Relaxed structures from a DFT study of these cases:
- Rh (Fm-3m)
- pseudomorphic Rh on Ta(100)

They can include metastable forms and reference structures, such as a clean host or a free molecule. Learned potentials proposed many of the starting structures, and made any amorphous part.

Whole layers (RhTa10), relaxed in r2SCAN+rVV10 with the first 2 atoms held:
11
Lattice="3.2942 0 0 0 3.2942 0 0 0 36.8" pbc="T T F"
Ta 0 0 2
Ta 1.647 1.647 3.647
Ta 0 0 5.258
Ta 1.647 1.647 6.951
Ta 0 0 8.585
Ta 1.647 1.647 10.227
Ta 0 0 11.898
Ta 1.647 1.647 13.538
Ta 0 0 15.118
Ta 1.647 1.647 16.845
Rh 0 0 18.068

Whole layers (RhTa10), relaxed in PBEsol with the first 2 atoms held:
11
Lattice="3.2815 0 0 0 3.2815 0 0 0 36.6579" pbc="T T F"
Ta 0 0 1.992
Ta 1.641 1.641 3.633
Ta 0 0 5.235
Ta 1.641 1.641 6.92
Ta 0 0 8.543
Ta 1.641 1.641 10.177
Ta 0 0 11.839
Ta 1.641 1.641 13.472
Ta 0 0 15.05
Ta 1.641 1.641 16.77
Rh 0 0 17.988

Whole layers (RhTa10), relaxed in rev-vdW-DF2 with the first 2 atoms held:
11
Lattice="3.3005 0 0 0 3.3005 0 0 0 36.8703" pbc="T T F"
Ta 0 0 2.004
Ta 1.65 1.65 3.654
Ta 0 0 5.267
Ta 1.65 1.65 6.962
Ta 0 0 8.594
Ta 1.65 1.65 10.238
Ta 0 0 11.909
Ta 1.65 1.65 13.553
Ta 3.3 3.3 15.139
Ta 1.65 1.65 16.869
Rh 3.3 3.3 18.101

Whole layers (RhTa10), relaxed in RPBE with the first 2 atoms held:
11
Lattice="3.3392 0 0 0 3.3392 0 0 0 37.3027" pbc="T T F"
Ta 0 0 2.027
Ta 1.67 1.67 3.697
Ta 0 0 5.33
Ta 1.67 1.67 7.043
Ta 0 0 8.697
Ta 1.67 1.67 10.363
Ta 0 0 12.053
Ta 1.67 1.67 13.717
Ta 0 0 15.321
Ta 1.67 1.67 17.065
Rh 0 0 18.312

Whole layers (Rh2Ta10), relaxed in PBEsol with the first 2 atoms held:
12
Lattice="3.2815 0 0 0 3.2815 0 0 0 36.6579" pbc="T T F"
Ta 0 0 1.992
Ta 1.641 1.641 3.633
Ta 0 0 5.235
Ta 1.641 1.641 6.922
Ta 0 0 8.546
Ta 1.641 1.641 10.176
Ta 0 0 11.843
Ta 1.641 1.641 13.469
Ta 0 0 15.055
Ta 1.641 1.641 16.757
Rh 0 0 18.117
Rh 1.641 1.641 19.272

Whole layers (Rh2Ta10), relaxed in rev-vdW-DF2 with the first 2 atoms held:
12
Lattice="3.3005 0 0 0 3.3005 0 0 0 36.8703" pbc="T T F"
Ta 0 0 2.004
Ta 1.65 1.65 3.654
Ta 0 0 5.267
Ta 1.65 1.65 6.962
Ta 0 0 8.596
Ta 1.65 1.65 10.235
Ta 0 0 11.911
Ta 1.65 1.65 13.546
Ta 0 0 15.142
Ta 1.65 1.65 16.852
Rh 3.3 3.3 18.21
Rh 1.649 1.649 19.394

Whole layers (Rh2Ta10), relaxed in RPBE with the first 2 atoms held:
12
Lattice="3.3392 0 0 0 3.3392 0 0 0 37.3027" pbc="T T F"
Ta 0 0 2.027
Ta 1.67 1.67 3.697
Ta 0 0 5.33
Ta 1.67 1.67 7.043
Ta 0 0 8.699
Ta 1.67 1.67 10.361
Ta 0 0 12.058
Ta 1.67 1.67 13.713
Ta 0 0 15.323
Ta 1.67 1.67 17.057
Rh 0 0 18.418
Rh 1.67 1.67 19.616

Whole layers (Rh2Ta10), relaxed in r2SCAN+rVV10 with the first 2 atoms held:
12
Lattice="3.2942 0 0 0 3.2942 0 0 0 36.8" pbc="T T F"
Ta 0 0 2
Ta 1.647 1.647 3.647
Ta 0 0 5.257
Ta 1.647 1.647 6.95
Ta 0 0 8.585
Ta 1.647 1.647 10.224
Ta 0 0 11.899
Ta 1.647 1.647 13.531
Ta 0 0 15.121
Ta 1.647 1.647 16.828
Rh 0 0 18.189
Rh 1.647 1.647 19.341

Whole layers (Rh2Ta10, net moment 1.6 μB), relaxed in r2SCAN+rVV10 with the first 2 atoms held:
12
Lattice="3.2942 0 0 0 3.2942 0 0 0 36.8" pbc="T T F"
Ta 0 0 2
Ta 1.647 1.647 3.647
Ta 0 0 5.257
Ta 1.647 1.647 6.95
Ta 0 0 8.584
Ta 1.647 1.647 10.226
Ta 0 0 11.896
Ta 1.647 1.647 13.536
Ta 0 0 15.115
Ta 1.647 1.647 16.854
Rh 0 0 18.064
Rh 1.647 0 19.98

Whole layers (Rh2Ta10, net moment 0.3 μB), relaxed in r2SCAN+rVV10 with the first 2 atoms held:
12
Lattice="3.2942 0 0 0 3.2942 0 0 0 36.8" pbc="T T F"
Ta 0 0 2
Ta 1.647 1.647 3.647
Ta 0 0 5.256
Ta 1.647 1.647 6.949
Ta 0 0 8.586
Ta 1.647 1.647 10.219
Ta 0 0 11.885
Ta 1.647 1.647 13.544
Ta 0 0 15.147
Ta 1.647 1.647 16.856
Rh 0 1.647 18.716
Rh 1.647 0 19.514

Whole layers (Rh2Ta10, net moment 2 μB), relaxed in r2SCAN+rVV10 with the first 2 atoms held:
12
Lattice="3.2942 0 0 0 3.2942 0 0 0 36.8" pbc="T T F"
Ta 0 0 2
Ta 1.647 1.647 3.647
Ta 0 0 5.257
Ta 1.647 1.647 6.947
Ta 0 0 8.584
Ta 1.647 1.647 10.223
Ta 0 0 11.885
Ta 1.647 1.647 13.541
Ta 0 0 15.161
Ta 1.647 1.647 16.808
Rh 0 1.647 18.595
Rh 1.647 1.647 20.529

Whole layers (Rh3Ta10), relaxed in PBEsol with the first 2 atoms held:
13
Lattice="3.2815 0 0 0 3.2815 0 0 0 36.6579" pbc="T T F"
Ta 0 0 1.992
Ta 1.641 1.641 3.633
Ta 0 0 5.234
Ta 1.641 1.641 6.921
Ta 0 0 8.544
Ta 1.641 1.641 10.177
Ta 0 0 11.841
Ta 1.641 1.641 13.469
Ta 0 0 15.064
Ta 1.641 1.641 16.784
Rh 0 0 18.095
Rh 1.64 1.64 19.537
Rh 3.281 3.281 20.67

Whole layers (Rh3Ta10), relaxed in rev-vdW-DF2 with the first 2 atoms held:
13
Lattice="3.3005 0 0 0 3.3005 0 0 0 36.8703" pbc="T T F"
Ta 0 0 2.004
Ta 1.65 1.65 3.654
Ta 0 0 5.267
Ta 1.65 1.65 6.963
Ta 0 0 8.596
Ta 1.65 1.65 10.239
Ta 0 0 11.912
Ta 1.65 1.65 13.551
Ta 3.3 3.3 15.154
Ta 1.65 1.65 16.883
Rh 3.3 3.3 18.195
Rh 1.65 1.65 19.659
Rh 3.3 3.3 20.806

Whole layers (Rh3Ta10), relaxed in RPBE with the first 2 atoms held:
13
Lattice="3.3392 0 0 0 3.3392 0 0 0 37.3027" pbc="T T F"
Ta 0 0 2.027
Ta 1.67 1.67 3.697
Ta 0 0 5.33
Ta 1.67 1.67 7.044
Ta 0 0 8.698
Ta 1.67 1.67 10.362
Ta 0 0 12.056
Ta 1.67 1.67 13.715
Ta 0 0 15.333
Ta 1.67 1.67 17.084
Rh 0 0 18.399
Rh 1.67 1.67 19.895
Rh 0 0 21.041

Whole layers (Rh3Ta10), relaxed in r2SCAN+rVV10 with the first 2 atoms held:
13
Lattice="3.2942 0 0 0 3.2942 0 0 0 36.8" pbc="T T F"
Ta 0 0 2
Ta 1.647 1.647 3.647
Ta 0 0 5.258
Ta 1.647 1.647 6.953
Ta 0 0 8.586
Ta 1.647 1.647 10.227
Ta 0 0 11.901
Ta 1.647 1.647 13.536
Ta 0 0 15.135
Ta 1.647 1.647 16.865
Rh 0 0 18.171
Rh 1.647 1.647 19.625
Rh 0 0 20.752

Whole layers (Rh3Ta10, net moment 2.1 μB), relaxed in r2SCAN+rVV10 with the first 2 atoms held:
13
Lattice="3.2942 0 0 0 3.2942 0 0 0 36.8" pbc="T T F"
Ta 0 0 2
Ta 1.647 1.647 3.647
Ta 0 0 5.256
Ta 1.647 1.647 6.949
Ta 0 0 8.583
Ta 1.647 1.647 10.224
Ta 0 0 11.895
Ta 1.647 1.647 13.534
Ta 0 0 15.122
Ta 1.647 1.647 16.813
Rh 0 0 18.145
Rh 1.647 1.647 19.497
Rh 0 1.647 21.25

Whole layers (Rh3Ta10, net moment 1.1 μB), relaxed in r2SCAN+rVV10 with the first 2 atoms held:
13
Lattice="3.2942 0 0 0 3.2942 0 0 0 36.8" pbc="T T F"
Ta 0 0 2
Ta 1.647 1.647 3.647
Ta 0 0 5.257
Ta 1.647 1.647 6.949
Ta 0 0 8.585
Ta 1.647 1.647 10.226
Ta 0 0 11.894
Ta 1.647 1.647 13.539
Ta 0 0 15.119
Ta 1.647 1.647 16.855
Rh 0 0 18.071
Rh 1.647 0 20.083
Rh 0 1.647 20.926

Whole layers (Rh3Ta10, net moment 3 μB), relaxed in r2SCAN+rVV10 with the first 2 atoms held:
13
Lattice="3.2942 0 0 0 3.2942 0 0 0 36.8" pbc="T T F"
Ta 0 0 2
Ta 1.647 1.647 3.647
Ta 0 0 5.257
Ta 1.647 1.647 6.949
Ta 0 0 8.584
Ta 1.647 1.647 10.226
Ta 0 0 11.895
Ta 1.647 1.647 13.54
Ta 0 0 15.118
Ta 1.647 1.647 16.864
Rh 0 0 18.081
Rh 1.647 0 20.096
Rh 0 0 21.842

Whole layers (Rh3Ta10), relaxed in r2SCAN+rVV10 with the first 2 atoms held:
13
Lattice="3.2942 0 0 0 3.2942 0 0 0 36.8" pbc="T T F"
Ta 0 0 2
Ta 1.647 1.647 3.647
Ta 0 0 5.256
Ta 1.647 1.647 6.948
Ta 0 0 8.588
Ta 1.647 1.647 10.221
Ta 0 0 11.883
Ta 1.647 1.647 13.555
Ta 0 0 15.162
Ta 1.647 1.647 16.803
Rh 0 1.647 18.611
Rh 1.647 0 19.957
Rh 0 1.647 21.135

Whole layers (Rh3Ta10, net moment 2 μB), relaxed in r2SCAN+rVV10 with the first 2 atoms held:
13
Lattice="3.2942 0 0 0 3.2942 0 0 0 36.8" pbc="T T F"
Ta 0 0 2
Ta 1.647 1.647 3.647
Ta 0 0 5.255
Ta 1.647 1.647 6.947
Ta 0 0 8.584
Ta 1.647 1.647 10.217
Ta 0 0 11.882
Ta 1.647 1.647 13.543
Ta 0 0 15.15
Ta 1.647 1.647 16.84
Rh 0 1.647 18.697
Rh 1.647 0 19.613
Rh 0 0 21.415

Whole layers (Rh3Ta10, net moment 1.4 μB), relaxed in r2SCAN+rVV10 with the first 2 atoms held:
13
Lattice="3.2942 0 0 0 3.2942 0 0 0 36.8" pbc="T T F"
Ta 0 0 2
Ta 1.647 1.647 3.647
Ta 0 0 5.256
Ta 1.647 1.647 6.948
Ta 0 0 8.585
Ta 1.647 1.647 10.222
Ta 0 0 11.886
Ta 1.647 1.647 13.54
Ta 0 0 15.159
Ta 1.647 1.647 16.812
Rh 0 1.647 18.589
Rh 1.647 1.647 20.612
Rh 0 0 21.473

Whole layers (Rh3Ta10, net moment 3.2 μB), relaxed in r2SCAN+rVV10 with the first 2 atoms held:
13
Lattice="3.2942 0 0 0 3.2942 0 0 0 36.8" pbc="T T F"
Ta 0 0 2
Ta 1.647 1.647 3.647
Ta 0 0 5.256
Ta 1.647 1.647 6.948
Ta 0 0 8.586
Ta 1.647 1.647 10.223
Ta 0 0 11.886
Ta 1.647 1.647 13.545
Ta 0 0 15.161
Ta 1.647 1.647 16.81
Rh 0 1.647 18.615
Rh 1.647 1.647 20.633
Rh 0 1.647 22.361

Whole layers (RhTa10), relaxed in r2SCAN+rVV10 with the first 2 atoms held:
11
Lattice="3.2942 0 0 0 3.2942 0 0 0 36.8" pbc="T T F"
Ta 0 0 2
Ta 1.647 1.647 3.647
Ta 0 0 5.256
Ta 1.647 1.647 6.953
Ta 0 0 8.579
Ta 1.647 1.647 10.219
Ta 0 0 11.906
Ta 1.647 1.647 13.494
Ta 0 0 15.059
Rh 1.647 1.647 16.764
Ta 0 0 17.893

Whole layers (RhTa10), relaxed in PBEsol with the first 2 atoms held:
11
Lattice="3.2815 0 0 0 3.2815 0 0 0 36.6579" pbc="T T F"
Ta 0 0 1.992
Ta 1.641 1.641 3.633
Ta 0 0 5.234
Ta 1.641 1.641 6.926
Ta 0 0 8.539
Ta 1.641 1.641 10.172
Ta 0 0 11.853
Ta 1.641 1.641 13.431
Ta 0 0 15.009
Rh 1.641 1.641 16.674
Ta 0 0 17.844

Whole layers (RhTa10), relaxed in rev-vdW-DF2 with the first 2 atoms held:
11
Lattice="3.3005 0 0 0 3.3005 0 0 0 36.8703" pbc="T T F"
Ta 0 0 2.004
Ta 1.65 1.65 3.654
Ta 0 0 5.266
Ta 1.65 1.65 6.967
Ta 0 0 8.59
Ta 1.651 1.651 10.232
Ta 0.001 0.001 11.922
Ta 1.651 1.651 13.513
Ta 0.001 0.001 15.093
Rh 1.652 1.652 16.783
Ta 0.001 0.001 17.952

Whole layers (RhTa10), relaxed in RPBE with the first 2 atoms held:
11
Lattice="3.3392 0 0 0 3.3392 0 0 0 37.3027" pbc="T T F"
Ta 0 0 2.027
Ta 1.67 1.67 3.697
Ta 0 0 5.329
Ta 1.67 1.67 7.046
Ta 0 0 8.692
Ta 1.67 1.67 10.356
Ta 0 0 12.066
Ta 1.67 1.67 13.678
Ta 0 0 15.266
Rh 1.67 1.67 16.998
Ta 0 0 18.144
